Relaxed structures: Im-3m Cr(100) on Fm-3m TiN(100)

1 cell of Cr(100) on 1 of TiN(100), with [001] along [011]; the film is strained by +1.4% and +1.4% in the plane and −1.6% along its normal. The learned potential PET-MAD placed the film on the substrate, for up to three pairs of terminations. DFT then relaxed up to 6 Å on each side of the interface, with the rest of the substrate held and the rest of the film rigid, and the same atoms of each slab alone.

The interface (Cr8N6Ti6), relaxed in r2SCAN+rVV10:
20
Lattice="2.9929 0 0 0 2.9929 0 0 0 35.84" pbc="T T F"
N 0.001 2.993 6.58
Ti 1.496 1.494 6.763
N 1.496 1.495 8.743
Ti 2.991 2.991 8.764
Ti 1.494 1.496 10.844
N 2.992 2.992 10.873
Ti 2.992 0 12.96
N 1.495 1.497 12.966
N 2.992 0.002 15.092
Ti 1.496 1.498 15.085
Ti 2.992 0.002 17.198
N 1.496 1.499 17.15
Cr 1.497 1.499 19.11
Cr 0.001 0.004 20.475
Cr 1.497 1.5 21.981
Cr 0.001 0.004 23.439
Cr 1.498 1.501 24.922
Cr 0.001 0.004 26.375
Cr 1.498 1.501 27.827
Cr 0.001 0.004 29.279

The strained slab of Im-3m Cr(100) alone (Cr8), relaxed in r2SCAN+rVV10:
8
Lattice="2.9929 0 0 0 2.9929 0 0 0 24" pbc="T T F"
Cr 1.498 1.501 6.847
Cr 0.002 0.005 8.288
Cr 1.498 1.501 9.78
Cr 0.001 0.005 11.25
Cr 1.498 1.501 12.726
Cr 0.001 0.005 14.178
Cr 1.498 1.501 15.63
Cr 0.001 0.005 17.083
